Relaxed crystal structures

CuPN2 (R-3m), relaxed in r2SCAN:
{"group": "R-3m", "cell": {"a": 2.699, "c": 17.017}, "sites": [["Cu", "3a", 0, 0, 0], ["P", "3b", 0, 0, 0.5], ["N", "6c", 0, 0, 0.1115]]}
